Relaxed structures from a DFT study of PH3 adsorbed on hydroxylated rutile SnO2(110), with 4.7 terminal OH and 4.7 bridging OH per nm²

They can include metastable forms and reference structures, such as a clean host or a free molecule. Learned potentials proposed many of the starting structures, and made any amorphous part.

A slab (H27O108PSn48), relaxed in r2SCAN+rVV10 with the first 90 atoms held:
184
Lattice="11.7086 0 0 4.0184 10.9974 0 0 0 32" pbc="T T F"
H 0.828 0.143 5.003
H 3.453 1.976 5.006
H 6.062 3.806 5
H 8.692 5.643 5.003
H 11.317 7.475 5.007
H 13.927 9.304 5.001
O 2.922 1.295 5.444
O 5.537 3.125 5.444
O 8.164 4.962 5.444
O 10.786 6.794 5.445
O 13.402 8.622 5.445
O 4.319 10.459 5.444
H 6.565 1.755 5.693
H 9.187 3.588 5.692
H 11.807 5.422 5.694
H 2.718 7.256 5.695
H 5.341 9.089 5.694
H 7.963 10.921 5.693
O 7.095 1.01 6.107
O 9.716 2.843 6.107
O 12.337 4.676 6.109
O 3.249 6.51 6.108
O 5.871 8.343 6.108
O 8.492 10.176 6.108
O 9.669 0.12 7.24
O 12.29 1.953 7.241
O 3.202 3.786 7.242
O 5.824 5.619 7.24
O 8.445 7.452 7.241
O 11.066 9.284 7.242
Sn 2.659 1.777 7.392
Sn 5.279 3.61 7.392
Sn 7.901 5.443 7.391
Sn 10.522 7.275 7.392
Sn 13.143 9.109 7.392
Sn 4.056 10.942 7.392
Sn 8.5 1.793 7.465
Sn 11.122 3.626 7.466
Sn 2.034 5.459 7.466
Sn 4.655 7.292 7.465
Sn 7.277 9.125 7.465
Sn 9.898 10.958 7.466
O 4.719 1.633 7.638
O 7.339 3.466 7.635
O 9.961 5.299 7.638
O 12.582 7.132 7.638
O 3.494 8.965 7.635
O 6.116 10.798 7.637
O 7.262 0.776 8.745
O 9.883 2.609 8.745
O 12.504 4.442 8.746
O 3.417 6.274 8.745
O 6.038 8.107 8.745
O 8.659 9.94 8.746
O 11.658 0.071 9.449
O 2.571 1.904 9.449
O 5.192 3.738 9.449
O 7.813 5.571 9.449
O 10.434 7.403 9.45
O 13.056 9.236 9.45
Sn 1.314 0.911 10.747
O 5.114 1.058 10.712
Sn 3.936 2.744 10.747
O 7.735 2.891 10.712
Sn 6.556 4.577 10.747
O 10.356 4.724 10.713
Sn 9.178 6.41 10.747
O 12.977 6.557 10.713
Sn 11.799 8.243 10.747
O 3.89 8.39 10.713
Sn 14.42 10.076 10.748
O 6.511 10.223 10.714
Sn 7.173 0.904 10.802
Sn 9.794 2.737 10.802
Sn 12.415 4.57 10.802
Sn 3.328 6.403 10.802
Sn 5.949 8.236 10.802
Sn 8.57 10.069 10.803
O 9.226 0.759 10.857
O 11.847 2.592 10.857
O 2.76 4.425 10.857
O 5.381 6.258 10.858
O 8.002 8.091 10.858
O 10.623 9.924 10.857
O 2.657 1.782 12.054
O 5.278 3.615 12.054
O 7.899 5.448 12.054
O 10.52 7.28 12.055
O 13.141 9.114 12.055
O 4.054 10.947 12.054
O 7.124 0.976 12.849
O 9.744 2.808 12.849
O 12.364 4.64 12.848
O 3.278 6.476 12.847
O 5.898 8.308 12.847
O 8.521 10.142 12.848
O 9.642 0.164 14.044
O 12.262 1.997 14.046
O 3.177 3.831 14.044
O 5.797 5.664 14.042
O 8.416 7.495 14.044
O 11.04 9.331 14.045
Sn 11.695 0.019 14.1
Sn 2.607 1.853 14.099
Sn 5.23 3.686 14.101
Sn 7.849 5.518 14.101
Sn 10.47 7.352 14.099
Sn 13.092 9.184 14.1
Sn 5.846 0.015 14.157
O 4.667 1.699 14.189
Sn 8.467 1.845 14.156
O 7.288 3.531 14.193
Sn 11.085 3.678 14.159
O 9.908 5.364 14.188
Sn 13.709 5.512 14.151
O 12.53 7.198 14.191
Sn 4.621 7.345 14.154
O 3.443 9.03 14.19
Sn 7.242 9.177 14.151
O 6.063 10.863 14.191
O 12.458 4.515 15.448
O 8.606 10.012 15.448
O 7.212 0.856 15.458
O 9.828 2.679 15.457
O 3.367 6.348 15.45
O 5.986 8.184 15.453
O 11.605 0.143 16.158
O 2.52 1.978 16.154
O 5.147 3.812 16.159
O 7.756 5.643 16.159
O 10.379 7.482 16.151
O 13.004 9.316 16.157
O 5.056 1.118 17.246
O 10.306 4.791 17.225
O 7.69 2.952 17.304
O 12.929 6.621 17.257
O 3.838 8.452 17.268
O 6.461 10.285 17.272
Sn 1.281 0.961 17.434
Sn 3.902 2.794 17.432
Sn 6.524 4.626 17.447
Sn 9.146 6.457 17.432
Sn 11.764 8.29 17.43
Sn 14.385 10.127 17.438
Sn 7.119 0.976 17.519
Sn 9.749 2.815 17.519
Sn 12.363 4.644 17.503
Sn 3.278 6.474 17.506
Sn 5.899 8.307 17.51
Sn 8.521 10.139 17.501
O 11.827 2.632 17.645
O 9.198 0.804 17.689
O 2.733 4.468 17.662
O 5.354 6.299 17.667
O 7.976 8.133 17.662
O 10.597 9.962 17.652
O 2.686 1.745 18.793
O 5.304 3.571 18.797
O 7.933 5.414 18.798
O 10.554 7.239 18.788
O 13.174 9.064 18.793
O 4.083 10.908 18.799
H 3.216 1.002 19.206
H 5.826 2.816 19.209
H 8.467 4.678 19.223
H 11.09 6.486 19.192
H 13.706 8.312 19.198
H 4.616 10.159 19.206
O 9.588 3.394 19.446
O 12.075 5.119 19.447
O 6.762 1.392 19.466
O 3.012 6.959 19.456
O 5.635 8.789 19.459
O 8.283 10.631 19.454
H 6.128 0.737 19.801
H 11.464 4.465 19.826
H 2.49 6.275 19.901
H 5.103 8.107 19.895
H 7.779 9.945 19.913
H 9.366 2.67 20.061
H 12.82 10.598 20.79
P 9.053 0.801 21.493
H 7.865 0.749 22.259
H 9.86 0.193 22.489

A slab (H27O108PSn48), relaxed in r2SCAN+rVV10 with the first 90 atoms held:
184
Lattice="11.7086 0 0 4.0184 10.9974 0 0 0 32" pbc="T T F"
H 0.828 0.143 5.003
H 3.453 1.976 5.006
H 6.062 3.806 5
H 8.692 5.643 5.003
H 11.317 7.475 5.007
H 13.927 9.304 5.001
O 2.922 1.295 5.444
O 5.537 3.125 5.444
O 8.164 4.962 5.444
O 10.786 6.794 5.445
O 13.402 8.622 5.445
O 4.319 10.459 5.444
H 6.565 1.755 5.693
H 9.187 3.588 5.692
H 11.807 5.422 5.694
H 2.718 7.256 5.695
H 5.341 9.089 5.694
H 7.963 10.921 5.693
O 7.095 1.01 6.107
O 9.716 2.843 6.107
O 12.337 4.676 6.109
O 3.249 6.51 6.108
O 5.871 8.343 6.108
O 8.492 10.176 6.108
O 9.669 0.12 7.24
O 12.29 1.953 7.241
O 3.202 3.786 7.242
O 5.824 5.619 7.24
O 8.445 7.452 7.241
O 11.066 9.284 7.242
Sn 2.659 1.777 7.392
Sn 5.279 3.61 7.392
Sn 7.901 5.443 7.391
Sn 10.522 7.275 7.392
Sn 13.143 9.109 7.392
Sn 4.056 10.942 7.392
Sn 8.5 1.793 7.465
Sn 11.122 3.626 7.466
Sn 2.034 5.459 7.466
Sn 4.655 7.292 7.465
Sn 7.277 9.125 7.465
Sn 9.898 10.958 7.466
O 4.719 1.633 7.638
O 7.339 3.466 7.635
O 9.961 5.299 7.638
O 12.582 7.132 7.638
O 3.494 8.965 7.635
O 6.116 10.798 7.637
O 7.262 0.776 8.745
O 9.883 2.609 8.745
O 12.504 4.442 8.746
O 3.417 6.274 8.745
O 6.038 8.107 8.745
O 8.659 9.94 8.746
O 11.658 0.071 9.449
O 2.571 1.904 9.449
O 5.192 3.738 9.449
O 7.813 5.571 9.449
O 10.434 7.403 9.45
O 13.056 9.236 9.45
Sn 1.314 0.911 10.747
O 5.114 1.058 10.712
Sn 3.936 2.744 10.747
O 7.735 2.891 10.712
Sn 6.556 4.577 10.747
O 10.356 4.724 10.713
Sn 9.178 6.41 10.747
O 12.977 6.557 10.713
Sn 11.799 8.243 10.747
O 3.89 8.39 10.713
Sn 14.42 10.076 10.748
O 6.511 10.223 10.714
Sn 7.173 0.904 10.802
Sn 9.794 2.737 10.802
Sn 12.415 4.57 10.802
Sn 3.328 6.403 10.802
Sn 5.949 8.236 10.802
Sn 8.57 10.069 10.803
O 9.226 0.759 10.857
O 11.847 2.592 10.857
O 2.76 4.425 10.857
O 5.381 6.258 10.858
O 8.002 8.091 10.858
O 10.623 9.924 10.857
O 2.657 1.782 12.054
O 5.278 3.615 12.054
O 7.899 5.448 12.054
O 10.52 7.28 12.055
O 13.141 9.114 12.055
O 4.054 10.947 12.054
O 7.124 0.977 12.847
O 9.745 2.809 12.849
O 12.366 4.641 12.849
O 3.276 6.474 12.848
O 5.899 8.309 12.847
O 8.519 10.141 12.848
O 9.642 0.166 14.044
O 12.263 1.997 14.044
O 3.174 3.83 14.046
O 5.799 5.664 14.044
O 8.418 7.497 14.043
O 11.037 9.328 14.044
Sn 11.695 0.02 14.1
Sn 2.607 1.852 14.1
Sn 5.228 3.686 14.099
Sn 7.851 5.519 14.101
Sn 10.47 7.35 14.102
Sn 13.091 9.185 14.099
Sn 5.845 0.013 14.151
O 4.666 1.699 14.191
Sn 8.467 1.848 14.157
O 7.288 3.532 14.189
Sn 11.088 3.678 14.156
O 9.909 5.364 14.193
Sn 13.706 5.511 14.159
O 12.529 7.197 14.188
Sn 4.621 7.345 14.151
O 3.442 9.031 14.19
Sn 7.242 9.177 14.155
O 6.064 10.863 14.19
O 7.209 0.848 15.448
O 3.371 6.347 15.448
O 9.833 2.688 15.458
O 12.449 4.512 15.457
O 5.988 8.181 15.451
O 8.607 10.017 15.453
O 11.607 0.151 16.157
O 2.518 1.976 16.158
O 5.141 3.811 16.154
O 7.768 5.645 16.159
O 10.377 7.476 16.159
O 13 9.315 16.151
O 7.677 2.951 17.245
O 12.927 6.624 17.224
O 5.064 1.12 17.272
O 10.311 4.785 17.304
O 3.842 8.454 17.257
O 6.46 10.285 17.268
Sn 1.28 0.962 17.438
Sn 3.903 2.793 17.434
Sn 6.523 4.627 17.432
Sn 9.145 6.459 17.447
Sn 11.767 8.29 17.433
Sn 14.386 10.123 17.43
Sn 7.124 0.975 17.5
Sn 9.74 2.809 17.519
Sn 12.37 4.648 17.519
Sn 3.275 6.477 17.503
Sn 5.899 8.307 17.506
Sn 8.521 10.14 17.51
O 2.74 4.465 17.645
O 9.2 0.797 17.652
O 11.82 2.637 17.689
O 5.354 6.301 17.662
O 7.975 8.132 17.667
O 10.597 9.966 17.662
O 2.686 1.743 18.799
O 5.307 3.578 18.793
O 7.926 5.403 18.797
O 10.554 7.246 18.798
O 13.175 9.071 18.788
O 4.087 10.897 18.793
H 3.219 0.994 19.206
H 5.837 2.835 19.206
H 8.448 4.649 19.208
H 11.089 6.51 19.223
H 13.711 8.319 19.192
H 4.619 10.144 19.198
O 12.209 5.228 19.445
O 2.987 6.952 19.447
O 6.886 1.466 19.454
O 9.383 3.225 19.466
O 5.632 8.791 19.456
O 8.256 10.622 19.459
H 8.749 2.57 19.8
H 2.376 6.298 19.825
H 6.381 0.78 19.913
H 5.111 8.107 19.901
H 7.726 9.94 19.895
H 11.988 4.503 20.06
H 11.42 1.432 20.796
P 11.679 2.635 21.489
H 10.497 2.593 22.264
H 0.784 2.033 22.484

A slab (H27O108PSn48), relaxed in r2SCAN+rVV10 with the first 90 atoms held:
184
Lattice="11.7086 0 0 4.0184 10.9974 0 0 0 32" pbc="T T F"
H 0.828 0.143 5.003
H 3.453 1.976 5.006
H 6.062 3.806 5
H 8.692 5.643 5.003
H 11.317 7.475 5.007
H 13.927 9.304 5.001
O 2.922 1.295 5.444
O 5.537 3.125 5.444
O 8.164 4.962 5.444
O 10.786 6.794 5.445
O 13.402 8.622 5.445
O 4.319 10.459 5.444
H 6.565 1.755 5.693
H 9.187 3.588 5.692
H 11.807 5.422 5.694
H 2.718 7.256 5.695
H 5.341 9.089 5.694
H 7.963 10.921 5.693
O 7.095 1.01 6.107
O 9.716 2.843 6.107
O 12.337 4.676 6.109
O 3.249 6.51 6.108
O 5.871 8.343 6.108
O 8.492 10.176 6.108
O 9.669 0.12 7.24
O 12.29 1.953 7.241
O 3.202 3.786 7.242
O 5.824 5.619 7.24
O 8.445 7.452 7.241
O 11.066 9.284 7.242
Sn 2.659 1.777 7.392
Sn 5.279 3.61 7.392
Sn 7.901 5.443 7.391
Sn 10.522 7.275 7.392
Sn 13.143 9.109 7.392
Sn 4.056 10.942 7.392
Sn 8.5 1.793 7.465
Sn 11.122 3.626 7.466
Sn 2.034 5.459 7.466
Sn 4.655 7.292 7.465
Sn 7.277 9.125 7.465
Sn 9.898 10.958 7.466
O 4.719 1.633 7.638
O 7.339 3.466 7.635
O 9.961 5.299 7.638
O 12.582 7.132 7.638
O 3.494 8.965 7.635
O 6.116 10.798 7.637
O 7.262 0.776 8.745
O 9.883 2.609 8.745
O 12.504 4.442 8.746
O 3.417 6.274 8.745
O 6.038 8.107 8.745
O 8.659 9.94 8.746
O 11.658 0.071 9.449
O 2.571 1.904 9.449
O 5.192 3.738 9.449
O 7.813 5.571 9.449
O 10.434 7.403 9.45
O 13.056 9.236 9.45
Sn 1.314 0.911 10.747
O 5.114 1.058 10.712
Sn 3.936 2.744 10.747
O 7.735 2.891 10.712
Sn 6.556 4.577 10.747
O 10.356 4.724 10.713
Sn 9.178 6.41 10.747
O 12.977 6.557 10.713
Sn 11.799 8.243 10.747
O 3.89 8.39 10.713
Sn 14.42 10.076 10.748
O 6.511 10.223 10.714
Sn 7.173 0.904 10.802
Sn 9.794 2.737 10.802
Sn 12.415 4.57 10.802
Sn 3.328 6.403 10.802
Sn 5.949 8.236 10.802
Sn 8.57 10.069 10.803
O 9.226 0.759 10.857
O 11.847 2.592 10.857
O 2.76 4.425 10.857
O 5.381 6.258 10.858
O 8.002 8.091 10.858
O 10.623 9.924 10.857
O 2.657 1.782 12.054
O 5.278 3.615 12.054
O 7.899 5.448 12.054
O 10.52 7.28 12.055
O 13.141 9.114 12.055
O 4.054 10.947 12.054
O 7.123 0.976 12.849
O 9.743 2.807 12.847
O 12.365 4.643 12.847
O 3.276 6.475 12.847
O 5.9 8.309 12.848
O 8.521 10.141 12.85
O 9.641 0.164 14.046
O 12.265 1.998 14.044
O 3.175 3.831 14.042
O 5.795 5.662 14.043
O 8.418 7.498 14.045
O 11.039 9.329 14.044
Sn 11.694 0.02 14.099
Sn 2.608 1.853 14.101
Sn 5.228 3.685 14.101
Sn 7.849 5.519 14.098
Sn 10.471 7.351 14.1
Sn 13.092 9.184 14.1
Sn 5.846 0.013 14.156
O 4.667 1.698 14.193
Sn 8.464 1.846 14.159
O 7.287 3.532 14.187
Sn 11.087 3.679 14.151
O 9.909 5.365 14.191
Sn 13.709 5.512 14.154
O 12.53 7.197 14.191
Sn 4.62 7.344 14.151
O 3.442 9.03 14.191
Sn 7.243 9.18 14.157
O 6.064 10.864 14.189
O 9.837 2.681 15.448
O 5.985 8.18 15.448
O 7.207 0.846 15.458
O 12.455 4.515 15.45
O 3.365 6.351 15.453
O 8.609 10.02 15.458
O 11.607 0.145 16.154
O 2.526 1.979 16.159
O 5.135 3.81 16.159
O 7.758 5.649 16.151
O 10.383 7.484 16.157
O 13.002 9.308 16.158
O 7.685 2.958 17.224
O 6.453 10.283 17.246
O 5.069 1.119 17.305
O 10.308 4.788 17.256
O 12.926 6.62 17.267
O 3.839 8.452 17.272
Sn 1.281 0.961 17.432
Sn 3.903 2.793 17.447
Sn 6.525 4.625 17.432
Sn 9.143 6.457 17.429
Sn 11.764 8.294 17.438
Sn 14.387 10.125 17.434
Sn 7.128 0.982 17.519
Sn 9.742 2.812 17.503
Sn 12.365 4.642 17.506
Sn 3.278 6.474 17.51
Sn 5.9 8.306 17.5
Sn 8.516 10.141 17.518
O 9.206 0.8 17.646
O 11.82 2.635 17.662
O 2.732 4.467 17.667
O 5.355 6.3 17.661
O 7.976 8.129 17.652
O 10.596 9.969 17.689
O 2.683 1.738 18.797
O 5.311 3.581 18.798
O 7.933 5.405 18.788
O 10.553 7.231 18.792
O 13.17 9.075 18.8
O 4.083 10.91 18.794
H 3.205 0.984 19.209
H 5.846 2.845 19.223
H 8.469 4.652 19.191
H 11.085 6.479 19.198
H 13.703 8.326 19.206
H 4.613 10.167 19.207
O 6.968 1.563 19.445
O 9.453 3.287 19.446
O 12.098 5.127 19.456
O 3.015 6.957 19.459
O 5.661 8.798 19.454
O 8.16 10.556 19.466
H 8.843 2.633 19.825
H 7.525 9.902 19.801
H 11.578 4.443 19.901
H 2.483 6.275 19.895
H 5.156 8.113 19.913
H 6.747 0.839 20.061
H 10.197 8.774 20.787
P 10.443 9.974 21.491
H 9.252 9.922 22.251
H 11.248 9.369 22.491

A slab (H27O108PSn48), relaxed in r2SCAN+rVV10 with the first 90 atoms held:
184
Lattice="11.7086 0 0 4.0184 10.9974 0 0 0 32" pbc="T T F"
H 0.828 0.143 5.003
H 3.453 1.976 5.006
H 6.062 3.806 5
H 8.692 5.643 5.003
H 11.317 7.475 5.007
H 13.927 9.304 5.001
O 2.922 1.295 5.444
O 5.537 3.125 5.444
O 8.164 4.962 5.444
O 10.786 6.794 5.445
O 13.402 8.622 5.445
O 4.319 10.459 5.444
H 6.565 1.755 5.693
H 9.187 3.588 5.692
H 11.807 5.422 5.694
H 2.718 7.256 5.695
H 5.341 9.089 5.694
H 7.963 10.921 5.693
O 7.095 1.01 6.107
O 9.716 2.843 6.107
O 12.337 4.676 6.109
O 3.249 6.51 6.108
O 5.871 8.343 6.108
O 8.492 10.176 6.108
O 9.669 0.12 7.24
O 12.29 1.953 7.241
O 3.202 3.786 7.242
O 5.824 5.619 7.24
O 8.445 7.452 7.241
O 11.066 9.284 7.242
Sn 2.659 1.777 7.392
Sn 5.279 3.61 7.392
Sn 7.901 5.443 7.391
Sn 10.522 7.275 7.392
Sn 13.143 9.109 7.392
Sn 4.056 10.942 7.392
Sn 8.5 1.793 7.465
Sn 11.122 3.626 7.466
Sn 2.034 5.459 7.466
Sn 4.655 7.292 7.465
Sn 7.277 9.125 7.465
Sn 9.898 10.958 7.466
O 4.719 1.633 7.638
O 7.339 3.466 7.635
O 9.961 5.299 7.638
O 12.582 7.132 7.638
O 3.494 8.965 7.635
O 6.116 10.798 7.637
O 7.262 0.776 8.745
O 9.883 2.609 8.745
O 12.504 4.442 8.746
O 3.417 6.274 8.745
O 6.038 8.107 8.745
O 8.659 9.94 8.746
O 11.658 0.071 9.449
O 2.571 1.904 9.449
O 5.192 3.738 9.449
O 7.813 5.571 9.449
O 10.434 7.403 9.45
O 13.056 9.236 9.45
Sn 1.314 0.911 10.747
O 5.114 1.058 10.712
Sn 3.936 2.744 10.747
O 7.735 2.891 10.712
Sn 6.556 4.577 10.747
O 10.356 4.724 10.713
Sn 9.178 6.41 10.747
O 12.977 6.557 10.713
Sn 11.799 8.243 10.747
O 3.89 8.39 10.713
Sn 14.42 10.076 10.748
O 6.511 10.223 10.714
Sn 7.173 0.904 10.802
Sn 9.794 2.737 10.802
Sn 12.415 4.57 10.802
Sn 3.328 6.403 10.802
Sn 5.949 8.236 10.802
Sn 8.57 10.069 10.803
O 9.226 0.759 10.857
O 11.847 2.592 10.857
O 2.76 4.425 10.857
O 5.381 6.258 10.858
O 8.002 8.091 10.858
O 10.623 9.924 10.857
O 2.657 1.782 12.054
O 5.278 3.615 12.054
O 7.899 5.448 12.054
O 10.52 7.28 12.055
O 13.141 9.114 12.055
O 4.054 10.947 12.054
O 7.124 0.977 12.847
O 9.745 2.809 12.849
O 12.366 4.641 12.849
O 3.276 6.474 12.847
O 5.899 8.309 12.847
O 8.519 10.141 12.848
O 9.642 0.167 14.044
O 12.263 1.997 14.044
O 3.174 3.83 14.046
O 5.798 5.664 14.044
O 8.418 7.497 14.043
O 11.037 9.328 14.044
Sn 11.695 0.02 14.1
Sn 2.607 1.852 14.1
Sn 5.228 3.686 14.099
Sn 7.851 5.519 14.101
Sn 10.47 7.351 14.102
Sn 13.091 9.185 14.099
Sn 5.844 0.013 14.151
O 4.666 1.699 14.191
Sn 8.467 1.848 14.157
O 7.288 3.532 14.189
Sn 11.088 3.678 14.156
O 9.909 5.364 14.193
Sn 13.706 5.511 14.159
O 12.529 7.197 14.188
Sn 4.621 7.345 14.151
O 3.442 9.031 14.19
Sn 7.242 9.178 14.155
O 6.064 10.863 14.19
O 7.209 0.848 15.448
O 3.371 6.348 15.448
O 9.833 2.688 15.458
O 12.449 4.512 15.457
O 5.988 8.181 15.45
O 8.607 10.017 15.453
O 11.607 0.151 16.157
O 2.518 1.976 16.158
O 5.141 3.811 16.154
O 7.768 5.645 16.159
O 10.377 7.476 16.159
O 13 9.315 16.151
O 7.677 2.951 17.246
O 12.927 6.624 17.224
O 5.063 1.121 17.272
O 10.311 4.785 17.304
O 3.842 8.454 17.257
O 6.46 10.285 17.268
Sn 1.28 0.962 17.437
Sn 3.902 2.794 17.434
Sn 6.523 4.627 17.432
Sn 9.145 6.459 17.447
Sn 11.767 8.29 17.433
Sn 14.385 10.123 17.43
Sn 7.124 0.975 17.501
Sn 9.74 2.809 17.518
Sn 12.37 4.648 17.519
Sn 3.275 6.477 17.503
Sn 5.899 8.307 17.506
Sn 8.52 10.14 17.51
O 2.74 4.466 17.645
O 9.2 0.797 17.652
O 11.819 2.638 17.688
O 5.354 6.301 17.662
O 7.975 8.132 17.667
O 10.597 9.966 17.661
O 2.686 1.743 18.799
O 5.307 3.578 18.793
O 7.925 5.404 18.797
O 10.554 7.247 18.798
O 13.175 9.071 18.788
O 4.086 10.897 18.793
H 3.219 0.994 19.205
H 5.837 2.835 19.206
H 8.447 4.65 19.209
H 11.088 6.51 19.223
H 13.711 8.319 19.192
H 4.618 10.145 19.198
O 12.209 5.228 19.446
O 2.987 6.952 19.447
O 6.885 1.466 19.454
O 9.384 3.224 19.466
O 5.632 8.792 19.456
O 8.256 10.622 19.459
H 8.75 2.57 19.801
H 2.376 6.298 19.825
H 6.38 0.78 19.913
H 5.111 8.108 19.9
H 7.725 9.94 19.895
H 11.987 4.503 20.061
H 11.424 1.436 20.79
P 11.675 2.636 21.492
H 10.488 2.584 22.26
H 0.776 2.029 22.488

A slab (H27O108PSn48), relaxed in r2SCAN+rVV10 with the first 90 atoms held:
184
Lattice="11.7086 0 0 4.0184 10.9974 0 0 0 32" pbc="T T F"
H 0.828 0.143 5.003
H 3.453 1.976 5.006
H 6.062 3.806 5
H 8.692 5.643 5.003
H 11.317 7.475 5.007
H 13.927 9.304 5.001
O 2.922 1.295 5.444
O 5.537 3.125 5.444
O 8.164 4.962 5.444
O 10.786 6.794 5.445
O 13.402 8.622 5.445
O 4.319 10.459 5.444
H 6.565 1.755 5.693
H 9.187 3.588 5.692
H 11.807 5.422 5.694
H 2.718 7.256 5.695
H 5.341 9.089 5.694
H 7.963 10.921 5.693
O 7.095 1.01 6.107
O 9.716 2.843 6.107
O 12.337 4.676 6.109
O 3.249 6.51 6.108
O 5.871 8.343 6.108
O 8.492 10.176 6.108
O 9.669 0.12 7.24
O 12.29 1.953 7.241
O 3.202 3.786 7.242
O 5.824 5.619 7.24
O 8.445 7.452 7.241
O 11.066 9.284 7.242
Sn 2.659 1.777 7.392
Sn 5.279 3.61 7.392
Sn 7.901 5.443 7.391
Sn 10.522 7.275 7.392
Sn 13.143 9.109 7.392
Sn 4.056 10.942 7.392
Sn 8.5 1.793 7.465
Sn 11.122 3.626 7.466
Sn 2.034 5.459 7.466
Sn 4.655 7.292 7.465
Sn 7.277 9.125 7.465
Sn 9.898 10.958 7.466
O 4.719 1.633 7.638
O 7.339 3.466 7.635
O 9.961 5.299 7.638
O 12.582 7.132 7.638
O 3.494 8.965 7.635
O 6.116 10.798 7.637
O 7.262 0.776 8.745
O 9.883 2.609 8.745
O 12.504 4.442 8.746
O 3.417 6.274 8.745
O 6.038 8.107 8.745
O 8.659 9.94 8.746
O 11.658 0.071 9.449
O 2.571 1.904 9.449
O 5.192 3.738 9.449
O 7.813 5.571 9.449
O 10.434 7.403 9.45
O 13.056 9.236 9.45
Sn 1.314 0.911 10.747
O 5.114 1.058 10.712
Sn 3.936 2.744 10.747
O 7.735 2.891 10.712
Sn 6.556 4.577 10.747
O 10.356 4.724 10.713
Sn 9.178 6.41 10.747
O 12.977 6.557 10.713
Sn 11.799 8.243 10.747
O 3.89 8.39 10.713
Sn 14.42 10.076 10.748
O 6.511 10.223 10.714
Sn 7.173 0.904 10.802
Sn 9.794 2.737 10.802
Sn 12.415 4.57 10.802
Sn 3.328 6.403 10.802
Sn 5.949 8.236 10.802
Sn 8.57 10.069 10.803
O 9.226 0.759 10.857
O 11.847 2.592 10.857
O 2.76 4.425 10.857
O 5.381 6.258 10.858
O 8.002 8.091 10.858
O 10.623 9.924 10.857
O 2.657 1.782 12.054
O 5.278 3.615 12.054
O 7.899 5.448 12.054
O 10.52 7.28 12.055
O 13.141 9.114 12.055
O 4.054 10.947 12.054
O 7.117 0.988 12.854
O 9.749 2.82 12.864
O 12.371 4.628 12.866
O 3.29 6.462 12.864
O 5.905 8.295 12.869
O 8.509 10.14 12.861
Sn 5.838 0.011 14.135
Sn 11.693 0.011 14.103
O 9.64 0.168 14.083
Sn 2.596 1.84 14.081
Sn 8.475 1.853 14.138
O 12.25 1.993 14.087
Sn 5.236 3.682 14.09
O 3.182 3.821 14.131
Sn 7.863 5.522 14.09
O 5.805 5.659 14.124
Sn 10.477 7.351 14.102
O 8.423 7.502 14.089
Sn 13.094 9.183 14.099
O 11.038 9.334 14.087
Sn 11.086 3.678 14.18
O 9.916 5.367 14.227
Sn 13.707 5.509 14.155
O 12.534 7.198 14.235
Sn 4.626 7.346 14.167
O 3.441 9.025 14.232
Sn 7.238 9.173 14.172
O 6.058 10.854 14.222
O 4.662 1.701 14.256
O 7.29 3.536 14.256
O 7.203 0.875 15.452
O 9.786 2.708 15.518
O 12.454 4.518 15.494
O 3.373 6.34 15.482
O 5.985 8.188 15.517
O 8.597 10.046 15.49
O 11.604 0.13 16.199
O 2.481 1.915 16.163
O 5.183 3.784 16.241
O 7.816 5.653 16.187
O 10.387 7.48 16.195
O 13.006 9.324 16.192
Sn 3.849 2.757 17.343
O 12.932 6.611 17.331
O 5.094 1.153 17.399
Sn 6.572 4.673 17.407
O 10.304 4.792 17.374
Sn 11.779 8.288 17.45
O 3.84 8.443 17.352
O 6.479 10.297 17.417
Sn 1.252 0.947 17.487
Sn 7.152 0.927 17.454
Sn 12.368 4.632 17.536
Sn 3.272 6.478 17.507
Sn 9.169 6.483 17.492
Sn 8.531 10.132 17.527
Sn 14.386 10.121 17.472
Sn 9.75 2.81 17.572
O 7.622 2.925 17.55
Sn 5.904 8.31 17.572
O 11.825 2.628 17.721
O 2.758 4.443 17.718
O 10.606 9.964 17.7
O 9.184 0.802 17.773
O 5.354 6.272 17.786
O 7.984 8.141 17.768
O 2.705 1.784 18.847
O 7.912 5.414 18.872
O 10.575 7.262 18.866
O 13.167 9.078 18.852
O 4.07 10.905 18.87
O 5.195 3.603 19.101
H 3.234 1.042 19.24
H 8.442 4.676 19.28
H 11.108 6.525 19.27
H 13.695 8.353 19.27
H 4.605 10.157 19.271
O 12.198 5.085 19.525
O 3 6.793 19.523
O 5.588 8.745 19.543
O 8.441 10.678 19.532
O 9.592 3.305 19.553
O 6.709 1.046 19.665
H 6.355 1.947 19.735
H 5.902 0.448 19.771
H 13.92 6.285 19.781
H 11.594 4.44 19.924
H 4.94 8.119 19.894
H 9.342 2.538 20.08
H 8.074 9.966 20.073
H 3.15 4.255 20.293
P 4.548 4.272 20.331
H 4.982 5.587 20.515
H 4.912 3.573 21.497
